Relaxed structures from a DFT study of these cases:
- the reaction Hf(NMe2)4 → HfC8H24N4(H)* (in which the surface's O-H bond parts, with what it took from the surface in brackets; Hf(NMe2)4 = tetrakis(dimethylamido)hafnium) at a full inhibitor layer of acetylacetone (enol) (bound by Hacac + OH* → C5H7O2* + H2O; 3.3 per nm²), less one molecule per cell, on amorphous HfO2 with 6.7 OH per nm²
- the reaction O-H* + Hf(NMe2)4 → O-Hf(NMe2)3* + HNMe2 (Hf(NMe2)4 = tetrakis(dimethylamido)hafnium) at a full inhibitor layer of acetylacetone (enol) (bound by Hacac + OH* → C5H7O2* + H2O; 3.3 per nm²), less one molecule per cell, on amorphous HfO2 with 6.7 OH per nm²
- tetrakis(dimethylamido)hafnium adsorbed on a full inhibitor layer of acetylacetone (enol) (bound by Hacac + OH* → C5H7O2* + H2O; 3.3 per nm²), less one molecule per cell, on amorphous HfO2 with 6.7 OH per nm²
- the reaction [C5H7O2]* + Hf(NMe2)4 → NMe2* + [C5H7O2]Hf(NMe2)3* (Hf(NMe2)4 = tetrakis(dimethylamido)hafnium) at a full inhibitor layer of acetylacetone (enol) (bound by Hacac + OH* → C5H7O2* + H2O; 3.3 per nm²), less one molecule per cell, on amorphous HfO2 with 6.7 OH per nm²
- the reaction Hf(NMe2)4 → HfC8H24N4(H)* (in which the surface's O-H bond parts, with what it took from the surface in brackets; Hf(NMe2)4 = tetrakis(dimethylamido)hafnium) at a full inhibitor layer of acetylacetone (enol) (bound by Hacac + OH* → C5H7O2* + H2O; 3.3 per nm²) on amorphous HfO2 with 6.7 OH per nm²
- the reaction [C5H7O2]* + Hf(NMe2)4 → NMe2* + [C5H7O2]Hf(NMe2)3* (Hf(NMe2)4 = tetrakis(dimethylamido)hafnium) at a full inhibitor layer of acetylacetone (enol) (bound by Hacac + OH* → C5H7O2* + H2O; 3.3 per nm²) on amorphous HfO2 with 6.7 OH per nm²
- tetrakis(dimethylamido)hafnium adsorbed on a full inhibitor layer of acetylacetone (enol) (bound by Hacac + OH* → C5H7O2* + H2O; 3.3 per nm²) on amorphous HfO2 with 6.7 OH per nm²
- the reaction O-H* + Hf(NMe2)4 → O-Hf(NMe2)3* + HNMe2 (Hf(NMe2)4 = tetrakis(dimethylamido)hafnium) at a full inhibitor layer of acetylacetone (enol) (bound by Hacac + OH* → C5H7O2* + H2O; 3.3 per nm²) on amorphous HfO2 with 6.7 OH per nm²

They can include metastable forms and reference structures, such as a clean host or a free molecule. Learned potentials proposed many of the starting structures, and made any amorphous part.

A slab (C21H49Hf29N3O66), relaxed in r2SCAN+rVV10 with the first 49 atoms held:
168
Lattice="11.0452 0 0 -0.3012 10.8186 0 0 0 32.5" pbc="T T F"
H 3.936 6.808 6
O 4.147 7.473 6.655
H 0.503 1.544 7.021
H 2.618 3.776 7.005
O 1.034 0.885 7.479
O 1.971 3.436 7.627
H 6.892 8.544 7.691
O 1.544 9.102 7.869
O 9.528 8.735 8.066
Hf 3.057 7.979 8.209
H 4.377 10.627 8.22
O 2.018 6.307 8.3
O 4.565 9.685 8.312
O 6.901 8.257 8.61
Hf -0.088 9.996 8.559
O 10.165 4.413 8.75
Hf 2.333 1.742 8.914
O 4.261 1.958 8.916
Hf 1.026 4.792 8.981
H 6.879 6.044 8.958
O 9.872 0.572 9.287
O 6.962 5.309 9.578
O 7.571 2.533 9.751
Hf 8.725 8.243 9.782
O 1.72 0.124 9.932
Hf 5.617 9.168 10.042
O 1.548 3.061 10.13
Hf 8.717 4.309 10.109
O 3.958 7.954 10.117
Hf 5.618 2.347 10.356
O 9.403 6.454 10.389
O 10.53 9.066 10.431
O 5.564 0.263 10.567
Hf 8.797 1.012 10.78
O 7.66 9.826 10.836
O 0.983 5.385 10.872
O 5.046 4.194 10.951
O 6.887 7.56 10.973
O 9.74 2.813 11.216
Hf 6.206 5.764 11.69
O 1.466 8.172 11.661
Hf 0.733 10.249 11.7
Hf -0.152 6.857 11.828
Hf 0.517 3.438 11.92
O 7.726 4.499 11.956
O 4.279 2.079 12.061
O 6.846 1.814 12.203
Hf 3.387 7.977 12.179
O 5.192 9.052 12.168
O 9.978 0.167 12.239
O 1.013 1.498 12.365
O 4.155 6.147 12.377
O 10.284 5.044 12.586
O 2.806 10.181 12.615
Hf 5.162 0.32 12.679
Hf 4.001 3.961 12.752
O 9.396 8.115 12.763
Hf 7.346 8.683 12.77
O 2.021 4.159 13.177
O 6.791 6.857 13.471
Hf 7.387 3.198 13.63
O 5.755 4.358 13.578
O 6.613 10.416 13.595
O 0.448 9.882 13.712
O 0.409 6.892 13.883
Hf 10.698 1.048 13.955
O -0.087 3.126 14.197
O 8.81 1.787 14.287
O 3.063 8.107 14.308
Hf 10.332 5.143 14.549
O 4.357 0.378 14.594
O 3.745 3.01 14.595
O 8.347 4.754 14.724
Hf 10.107 8.603 14.69
Hf 2.26 10.171 14.714
O 7.953 8.68 14.844
O 1.497 1.138 15.046
Hf 1.827 3.181 15.084
Hf 7.858 0.203 15.226
O 6.489 1.94 15.221
O 9.587 10.521 15.328
Hf 7.539 6.652 15.394
Hf 1.856 6.97 15.454
H 4.919 7.259 15.527
O 9.603 6.815 15.597
O 1.009 5.006 15.696
O 0.949 8.66 15.887
Hf 4.634 1.892 16.046
O 5.583 6.878 16.119
H 6.093 3.98 16.662
O 3.374 0.041 16.784
O 5.13 3.917 16.77
O 2.69 2.71 16.92
O 3.085 6.405 16.862
O 6.966 10.513 17.034
O 7.35 5.308 17.096
H 9.102 3.285 17.331
H 7.15 9.583 17.26
O 7.834 7.846 17.381
H 2.838 3.436 17.558
Hf 4.715 5.806 17.764
H 0.681 10.621 17.761
O 5.438 1.515 17.97
C 8.276 5.11 17.98
C 2.78 10.637 18.035
H 1.353 9.045 18.088
C 8.618 3.68 18.233
H 7.702 3.098 18.363
C 8.546 7.498 18.364
C 1.43 10.098 18.362
C 8.901 6.157 18.63
H 9.856 9.118 18.737
O 3.332 4.479 18.833
C 5.221 0.684 18.897
C 3.992 0.025 19.053
H 9.286 3.547 19.083
H 1.815 6.879 19.199
O 4.591 7.217 19.18
H 2.031 2.203 19.336
C 9.045 8.597 19.256
O 5.952 4.9 19.38
H 9.61 5.945 19.418
H 8.249 9.325 19.414
H 1.219 10.217 19.423
H 7.254 0.811 19.481
H 0.859 5.505 19.714
C 6.311 0.463 19.896
C 3.386 3.728 19.875
H 3.486 10.375 20.008
C 1.289 6.456 20.062
H 6.077 10.22 20.143
C 2.161 2.916 20.155
H 1.281 3.561 20.162
H 9.415 8.228 20.211
H 0.449 7.125 20.313
C 5.748 4.169 20.387
C 4.502 3.598 20.694
H 6.081 1.001 20.818
H 7.068 7.101 20.851
H 7.309 2.866 21.032
Hf 3.969 7.253 21.015
H 2.233 2.371 21.094
H 7.721 4.583 21.08
N 2.183 6.285 21.189
C 6.928 3.863 21.266
H 1.34 8.844 21.478
H 4.425 2.969 21.571
H 1.886 10.526 21.607
C 6.917 7.121 21.933
N 3.398 9.059 21.864
C 2.03 9.506 22.005
H 4.515 0.164 22.219
H 1.052 4.781 22.158
H 6.647 3.876 22.319
C 1.505 5.766 22.35
N 5.534 6.841 22.255
H 7.235 8.108 22.312
H 7.599 6.383 22.379
H 5.321 9.628 22.507
C 4.279 9.945 22.59
H 0.692 6.434 22.682
H 1.724 9.538 23.063
H 2.198 5.645 23.186
C 5.324 6.692 23.677
H 4.021 9.98 23.661
H 4.258 6.598 23.907
H 5.827 5.797 24.076
H 5.702 7.558 24.243

A slab (C15H32Hf28O66), relaxed in r2SCAN+rVV10 with the first 49 atoms held:
141
Lattice="11.0452 0 0 -0.3012 10.8186 0 0 0 30" pbc="T T F"
H 3.936 6.808 6
O 4.147 7.473 6.655
H 0.503 1.544 7.021
H 2.618 3.776 7.005
O 1.034 0.885 7.479
O 1.971 3.436 7.627
H 6.892 8.544 7.691
O 1.544 9.102 7.87
O 9.528 8.735 8.066
Hf 3.057 7.979 8.209
H 4.377 10.627 8.22
O 2.018 6.307 8.3
O 4.565 9.685 8.312
O 6.901 8.257 8.61
Hf -0.088 9.996 8.559
O 10.165 4.413 8.75
Hf 2.333 1.742 8.914
O 4.261 1.958 8.916
Hf 1.026 4.792 8.981
H 6.879 6.044 8.958
O 9.872 0.572 9.287
O 6.962 5.309 9.578
O 7.571 2.533 9.751
Hf 8.725 8.243 9.782
O 1.72 0.124 9.932
Hf 5.617 9.168 10.042
O 1.548 3.061 10.13
Hf 8.717 4.309 10.109
O 3.958 7.954 10.117
Hf 5.618 2.347 10.356
O 9.403 6.454 10.389
O 10.53 9.066 10.431
O 5.564 0.263 10.567
Hf 8.797 1.012 10.78
O 7.66 9.826 10.836
O 0.983 5.385 10.872
O 5.046 4.194 10.951
O 6.887 7.56 10.973
O 9.74 2.813 11.216
Hf 6.206 5.764 11.69
O 1.466 8.172 11.661
Hf 0.733 10.249 11.7
Hf -0.152 6.857 11.828
Hf 0.517 3.438 11.92
O 7.726 4.499 11.956
O 4.279 2.079 12.061
O 6.846 1.814 12.203
Hf 3.387 7.977 12.179
O 5.192 9.052 12.168
O 9.976 0.18 12.259
O 1.014 1.497 12.36
O 4.185 6.155 12.38
O 10.287 5.044 12.597
O 2.797 10.203 12.607
Hf 5.131 0.315 12.682
Hf 7.366 8.683 12.747
Hf 4.056 3.938 12.821
O 9.416 8.114 12.774
O 2.066 4.098 13.157
O 6.807 6.869 13.478
O 6.665 10.457 13.493
Hf 7.424 3.198 13.587
O 5.798 4.371 13.599
O 0.441 9.924 13.721
O 0.396 6.862 13.906
Hf 10.761 1.083 13.983
O -0.038 3.157 14.185
O 8.847 1.782 14.278
O 3.003 8.112 14.261
O 3.846 2.769 14.615
Hf 10.257 5.14 14.58
O 4.41 0.168 14.666
Hf 10.122 8.622 14.708
Hf 2.232 10.117 14.74
O 8.29 4.768 14.761
O 7.94 8.748 14.818
H 5.048 6.308 15.048
Hf 7.871 0.186 15.123
O 1.529 1.223 15.1
O 6.526 1.927 15.056
Hf 1.922 3.324 15.062
O 3.221 5.252 15.302
Hf 7.502 6.674 15.427
Hf 1.863 6.847 15.368
O 9.599 10.54 15.395
O 9.556 6.863 15.613
O 0.787 4.982 15.841
O 0.964 8.651 15.836
O 5.479 6.352 15.92
Hf 4.831 1.674 16.04
O 6.224 10.808 16.649
H 6.471 3.93 16.79
O 3.163 0.061 16.882
O 3.046 3.104 16.929
O 5.541 3.663 16.871
H 6.078 9.916 16.986
Hf 4.132 5.116 17.064
H 0.51 0.152 17.227
O 7.703 5.332 17.204
O 7.434 7.995 17.214
O 2.778 6.831 17.261
H 2.667 2.927 17.8
H 0.749 9.452 17.856
C 2.491 0.208 17.977
H 2.643 7.415 18.008
C 0.787 10.527 18.044
O 5.075 1.508 18.235
C 8.167 7.945 18.249
H 9.163 9.806 18.198
C 8.293 5.504 18.311
H 9.346 3.676 18.535
O 5.167 6.259 18.629
C 8.651 6.76 18.813
O 3.104 4.585 18.944
C 8.497 9.268 18.881
H 7.597 9.878 18.976
H 0.332 10.77 19.003
C 3.01 0.823 19.118
H 7.696 3.639 19.138
C 8.598 4.255 19.085
C 4.304 1.364 19.215
H 5.524 8.765 19.421
C 4.713 6.827 19.665
H 9.223 6.815 19.73
H 8.989 9.164 19.847
H 2.39 0.824 20.004
C 2.829 5.288 19.969
H 8.969 4.46 20.088
H 0.768 4.86 20.172
C 5.494 7.992 20.193
C 3.539 6.431 20.333
H 6.526 7.682 20.367
C 4.824 1.83 20.547
H 4.991 2.91 20.491
H 5.794 1.365 20.734
C 1.669 4.811 20.79
H 1.82 3.761 21.049
H 5.066 8.404 21.104
H 3.24 6.971 21.22
H 4.145 1.609 21.368
H 1.523 5.398 21.695

A slab (C15H32Hf28O66), relaxed in r2SCAN+rVV10 with the first 49 atoms held:
141
Lattice="11.0452 0 0 -0.3012 10.8186 0 0 0 30" pbc="T T F"
H 3.936 6.808 6
O 4.147 7.473 6.655
H 0.503 1.544 7.021
H 2.618 3.776 7.005
O 1.034 0.885 7.479
O 1.971 3.436 7.627
H 6.892 8.544 7.691
O 1.544 9.102 7.87
O 9.528 8.735 8.066
Hf 3.057 7.979 8.209
H 4.377 10.627 8.22
O 2.018 6.307 8.3
O 4.565 9.685 8.312
O 6.901 8.257 8.61
Hf -0.088 9.996 8.559
O 10.165 4.413 8.75
Hf 2.333 1.742 8.914
O 4.261 1.958 8.916
Hf 1.026 4.792 8.981
H 6.879 6.044 8.958
O 9.872 0.572 9.287
O 6.962 5.309 9.578
O 7.571 2.533 9.751
Hf 8.725 8.243 9.782
O 1.72 0.124 9.932
Hf 5.617 9.168 10.042
O 1.548 3.061 10.13
Hf 8.717 4.309 10.109
O 3.958 7.954 10.117
Hf 5.618 2.347 10.356
O 9.403 6.454 10.389
O 10.53 9.066 10.431
O 5.564 0.263 10.567
Hf 8.797 1.012 10.78
O 7.66 9.826 10.836
O 0.983 5.385 10.872
O 5.046 4.194 10.951
O 6.887 7.56 10.973
O 9.74 2.813 11.216
Hf 6.206 5.764 11.69
O 1.466 8.172 11.661
Hf 0.733 10.249 11.7
Hf -0.152 6.857 11.828
Hf 0.517 3.438 11.92
O 7.726 4.499 11.956
O 4.279 2.079 12.061
O 6.846 1.814 12.203
Hf 3.387 7.977 12.179
O 5.192 9.052 12.168
O 9.978 0.179 12.259
O 1.015 1.497 12.36
O 4.185 6.155 12.38
O 10.287 5.044 12.597
O 2.798 10.201 12.607
Hf 5.132 0.315 12.681
Hf 7.366 8.684 12.746
Hf 4.056 3.937 12.821
O 9.417 8.115 12.774
O 2.067 4.099 13.159
O 6.807 6.87 13.479
O 6.667 10.458 13.491
Hf 7.423 3.198 13.587
O 5.798 4.373 13.598
O 0.443 9.924 13.723
O 0.397 6.861 13.908
Hf 10.764 1.084 13.984
O -0.036 3.158 14.185
O 8.848 1.782 14.273
O 3.002 8.11 14.263
O 3.848 2.771 14.616
Hf 10.256 5.139 14.579
O 4.411 0.169 14.666
Hf 10.125 8.622 14.707
Hf 2.234 10.113 14.739
O 8.289 4.769 14.762
O 7.942 8.75 14.818
H 5.053 6.289 15.045
Hf 7.874 0.187 15.121
O 1.53 1.226 15.1
O 6.526 1.93 15.053
Hf 1.923 3.324 15.064
O 3.222 5.249 15.31
Hf 7.502 6.68 15.428
Hf 1.863 6.842 15.372
O 9.6 10.541 15.397
O 9.555 6.864 15.613
O 0.783 4.98 15.845
O 0.964 8.648 15.837
O 5.481 6.342 15.918
Hf 4.832 1.674 16.041
O 6.224 10.811 16.642
H 6.478 3.923 16.789
O 3.154 0.053 16.875
O 3.051 3.101 16.933
O 5.55 3.658 16.881
H 6.083 9.918 16.981
Hf 4.14 5.115 17.071
H 0.499 0.172 17.216
O 7.726 5.35 17.21
O 7.414 8.011 17.209
O 2.768 6.819 17.268
H 2.68 2.92 17.807
H 0.717 9.461 17.834
C 2.48 0.198 17.968
H 2.629 7.402 18.016
C 0.769 10.534 18.03
O 5.071 1.481 18.232
C 8.167 7.979 18.233
H 9.112 9.867 18.175
C 8.388 5.541 18.275
H 9.623 3.827 18.382
O 5.173 6.283 18.619
C 8.706 6.809 18.775
C 8.47 9.309 18.864
C 8.846 4.304 18.989
O 3.143 4.571 18.961
H 7.557 9.896 18.975
H 0.318 10.778 18.99
C 3.008 0.792 19.115
H 8.016 3.598 19.062
C 4.313 1.306 19.216
H 5.484 8.8 19.394
C 4.721 6.845 19.658
H 9.32 6.882 19.663
H 8.978 9.214 19.822
H 2.395 0.783 20.005
H 9.249 4.514 19.979
C 2.873 5.269 19.992
H 0.836 4.749 20.222
C 5.483 8.03 20.17
C 3.566 6.426 20.344
H 6.524 7.745 20.333
C 4.862 1.696 20.56
H 5.012 2.779 20.569
H 5.844 1.238 20.689
C 1.741 4.765 20.835
H 1.941 3.732 21.126
H 5.056 8.438 21.084
H 3.268 6.96 21.235
H 4.211 1.41 21.384
H 1.571 5.371 21.722

A slab (C23H56Hf29N4O66), relaxed in r2SCAN+rVV10 with the first 49 atoms held:
178
Lattice="11.0452 0 0 -0.3012 10.8186 0 0 0 32.5" pbc="T T F"
H 3.936 6.808 6
O 4.147 7.473 6.655
H 0.503 1.544 7.021
H 2.618 3.776 7.005
O 1.034 0.885 7.479
O 1.971 3.436 7.627
H 6.892 8.544 7.691
O 1.544 9.102 7.869
O 9.528 8.735 8.066
Hf 3.057 7.979 8.209
H 4.377 10.627 8.22
O 2.018 6.307 8.3
O 4.565 9.685 8.312
O 6.901 8.257 8.61
Hf -0.088 9.996 8.559
O 10.165 4.413 8.75
Hf 2.333 1.742 8.914
O 4.261 1.958 8.916
Hf 1.026 4.792 8.981
H 6.879 6.044 8.958
O 9.872 0.572 9.287
O 6.962 5.309 9.578
O 7.571 2.533 9.751
Hf 8.725 8.243 9.782
O 1.72 0.124 9.932
Hf 5.617 9.168 10.042
O 1.548 3.061 10.13
Hf 8.717 4.309 10.109
O 3.958 7.954 10.117
Hf 5.618 2.347 10.356
O 9.403 6.454 10.389
O 10.53 9.066 10.431
O 5.564 0.263 10.567
Hf 8.797 1.012 10.78
O 7.66 9.826 10.836
O 0.983 5.385 10.872
O 5.046 4.194 10.951
O 6.887 7.56 10.973
O 9.74 2.813 11.216
Hf 6.206 5.764 11.69
O 1.466 8.172 11.661
Hf 0.733 10.249 11.7
Hf -0.152 6.857 11.828
Hf 0.517 3.438 11.92
O 7.726 4.499 11.956
O 4.279 2.079 12.061
O 6.846 1.814 12.203
Hf 3.387 7.977 12.179
O 5.192 9.052 12.168
O 9.967 0.188 12.265
O 1.007 1.496 12.356
O 4.187 6.159 12.354
O 10.279 5.042 12.588
O 2.8 10.214 12.611
Hf 5.145 0.314 12.687
Hf 4.031 3.969 12.796
O 9.41 8.119 12.768
Hf 7.356 8.681 12.759
O 2.042 4.104 13.144
O 6.8 6.857 13.491
O 6.648 10.427 13.532
Hf 7.406 3.175 13.598
O 5.786 4.34 13.604
O 0.444 9.92 13.708
O 0.389 6.874 13.886
Hf 10.761 1.087 13.982
O -0.04 3.157 14.212
O 8.85 1.804 14.309
O 3.02 8.138 14.261
O 3.81 2.813 14.563
Hf 10.256 5.128 14.561
O 4.415 0.2 14.676
Hf 10.115 8.619 14.698
Hf 2.235 10.148 14.721
O 8.284 4.754 14.772
O 7.947 8.707 14.838
O 1.572 1.222 15.081
O 6.504 1.827 15.132
Hf 1.922 3.349 15.088
O 3.245 5.363 15.133
Hf 7.899 0.171 15.171
H 4.986 6.744 15.226
Hf 1.839 6.874 15.333
Hf 7.514 6.639 15.426
O 9.627 10.531 15.357
O 9.572 6.833 15.602
O 0.797 5.019 15.81
O 0.964 8.682 15.827
Hf 4.716 1.785 16.004
O 5.48 6.519 16.034
O 5.509 3.699 16.708
H 6.446 3.96 16.697
O 3.287 0.127 16.925
H 10.721 2.337 16.916
Hf 4.045 5.067 16.91
O 2.96 3.346 16.953
O 6.907 10.518 16.978
H 7.089 9.57 17.116
O 7.538 5.237 17.197
O 2.643 6.697 17.271
O 7.739 7.873 17.297
H 0.937 1.32 17.612
H 0.945 9.623 17.623
H 10.01 4.141 17.789
C 0.126 1.998 17.858
O 5.418 1.471 18.025
H 2.552 7.27 18.036
H 1.515 3.426 18.103
C 2.78 10.609 18.154
H 10.404 1.468 18.419
H 0.229 5.218 18.364
C 7.84 5.285 18.426
C 8.361 7.659 18.382
C 1.508 9.898 18.511
N 0.654 3.154 18.61
C 10.752 4.29 18.574
H 5.6 8.028 18.599
H 10.011 8.957 18.556
H 7.871 3.164 18.716
H 8.466 9.753 18.765
O 4.519 5.633 18.936
C 5.194 0.721 19.01
C 8.417 6.415 19.012
C 9.02 8.847 19.011
H 1.726 9.003 19.1
C 3.985 0.033 19.182
C 7.531 4.063 19.236
H 0.919 10.557 19.157
H 6.443 3.98 19.312
H 10.219 4.388 19.527
H 6.694 10.639 19.526
C 4.316 6.691 19.625
C 5.393 7.721 19.629
H 0.165 7.078 19.857
C 6.312 0.537 19.99
H 4.198 3.305 20.022
H 8.803 6.352 20.021
H 6.311 7.268 20.007
H 6.863 1.466 20.126
O 1.986 4.929 20.144
H 9.146 8.74 20.089
H 3.466 10.416 20.149
H 9.549 0.371 20.177
H 7.955 4.112 20.24
H 5.132 8.591 20.225
C 3.129 6.981 20.307
H 9.449 2.119 20.371
C 1.987 6.17 20.406
H 3.051 7.972 20.733
C 9.817 1.202 20.842
C 0.687 6.816 20.784
Hf 1.243 3.033 20.879
H 5.976 0.146 20.951
N 0.196 1.269 21.087
C 4.298 3.099 21.089
H 5.095 2.361 21.219
H 0.08 9.984 21.182
H 0.062 6.107 21.326
H 0.835 7.734 21.353
N 3.052 2.617 21.65
H 4.625 4.03 21.579
C 0.65 0.067 21.754
H 9.245 1.063 21.775
H 1.736 0.074 21.868
H 9.421 3.283 22.322
N 0.343 4.017 22.445
H -0.102 10.774 22.754
H 2.159 4.985 22.916
C 3.21 2.146 23.009
C 10.057 3.872 22.983
H 3.832 1.239 23.052
H 9.571 4.852 23.125
C 1.157 4.834 23.326
H 2.241 1.907 23.456
H 0.71 5.827 23.493
H 3.693 2.904 23.644
H 10.06 3.377 23.968
H 1.271 4.368 24.316

A slab (C15H32Hf28O66), relaxed in r2SCAN+rVV10 with the first 49 atoms held:
141
Lattice="11.0452 0 0 -0.3012 10.8186 0 0 0 30" pbc="T T F"
H 3.936 6.808 6
O 4.147 7.473 6.655
H 0.503 1.544 7.021
H 2.618 3.776 7.005
O 1.034 0.885 7.479
O 1.971 3.436 7.627
H 6.892 8.544 7.691
O 1.544 9.102 7.87
O 9.528 8.735 8.066
Hf 3.057 7.979 8.209
H 4.377 10.627 8.22
O 2.018 6.307 8.3
O 4.565 9.685 8.312
O 6.901 8.257 8.61
Hf -0.088 9.996 8.559
O 10.165 4.413 8.75
Hf 2.333 1.742 8.914
O 4.261 1.958 8.916
Hf 1.026 4.792 8.981
H 6.879 6.044 8.958
O 9.872 0.572 9.287
O 6.962 5.309 9.578
O 7.571 2.533 9.751
Hf 8.725 8.243 9.782
O 1.72 0.124 9.932
Hf 5.617 9.168 10.042
O 1.548 3.061 10.13
Hf 8.717 4.309 10.109
O 3.958 7.954 10.117
Hf 5.618 2.347 10.356
O 9.403 6.454 10.389
O 10.53 9.066 10.431
O 5.564 0.263 10.567
Hf 8.797 1.012 10.78
O 7.66 9.826 10.836
O 0.983 5.385 10.872
O 5.046 4.194 10.951
O 6.887 7.56 10.973
O 9.74 2.813 11.216
Hf 6.206 5.764 11.69
O 1.466 8.172 11.661
Hf 0.733 10.249 11.7
Hf -0.152 6.857 11.828
Hf 0.517 3.438 11.92
O 7.726 4.499 11.956
O 4.279 2.079 12.061
O 6.846 1.814 12.203
Hf 3.387 7.977 12.179
O 5.192 9.052 12.168
O 9.976 0.18 12.259
O 1.014 1.497 12.36
O 4.185 6.155 12.38
O 10.287 5.044 12.596
O 2.797 10.202 12.606
Hf 5.131 0.314 12.682
Hf 7.366 8.684 12.747
Hf 4.056 3.938 12.821
O 9.416 8.115 12.773
O 2.066 4.098 13.157
O 6.807 6.869 13.478
O 6.665 10.457 13.493
Hf 7.424 3.198 13.587
O 5.798 4.371 13.599
O 0.441 9.924 13.722
O 0.396 6.862 13.905
Hf 10.761 1.083 13.983
O -0.038 3.157 14.185
O 8.847 1.782 14.277
O 3.003 8.112 14.262
O 3.846 2.769 14.615
Hf 10.257 5.14 14.579
O 4.41 0.168 14.666
Hf 10.122 8.622 14.708
Hf 2.232 10.117 14.741
O 8.289 4.768 14.761
O 7.94 8.748 14.818
H 5.049 6.306 15.047
Hf 7.871 0.186 15.123
O 1.529 1.223 15.1
O 6.526 1.927 15.056
Hf 1.922 3.324 15.062
O 3.221 5.252 15.302
Hf 7.502 6.675 15.427
Hf 1.863 6.846 15.368
O 9.599 10.54 15.395
O 9.556 6.863 15.613
O 0.786 4.982 15.841
O 0.964 8.651 15.836
O 5.479 6.351 15.919
Hf 4.83 1.674 16.04
O 6.225 10.807 16.649
H 6.471 3.93 16.79
O 3.162 0.06 16.881
O 3.046 3.104 16.93
O 5.541 3.663 16.872
H 6.081 9.914 16.986
Hf 4.132 5.117 17.064
H 0.51 0.149 17.227
O 7.703 5.334 17.204
O 7.433 7.997 17.213
O 2.775 6.828 17.262
H 2.668 2.927 17.801
H 0.749 9.45 17.858
C 2.491 0.205 17.977
H 2.639 7.412 18.01
C 0.787 10.525 18.045
O 5.075 1.507 18.235
C 8.166 7.948 18.248
H 9.157 9.811 18.194
C 8.293 5.507 18.312
H 9.354 3.683 18.538
O 5.166 6.265 18.626
C 8.651 6.764 18.813
O 3.111 4.582 18.947
C 8.495 9.271 18.879
H 7.594 9.879 18.978
H 0.332 10.77 19.003
C 3.012 0.818 19.119
H 7.702 3.639 19.135
C 8.601 4.258 19.086
C 4.306 1.358 19.215
H 5.51 8.775 19.412
C 4.712 6.833 19.662
H 9.222 6.819 19.73
H 8.991 9.168 19.844
H 2.394 0.816 20.005
C 2.837 5.284 19.973
H 8.967 4.464 20.09
H 0.779 4.845 20.187
C 5.487 8.003 20.185
C 3.542 6.431 20.334
H 6.522 7.699 20.356
C 4.829 1.819 20.548
H 4.998 2.898 20.497
H 5.798 1.351 20.731
C 1.684 4.8 20.8
H 1.841 3.75 21.056
H 5.06 8.414 21.097
H 3.242 6.971 21.221
H 4.152 1.594 21.37
H 1.539 5.385 21.706
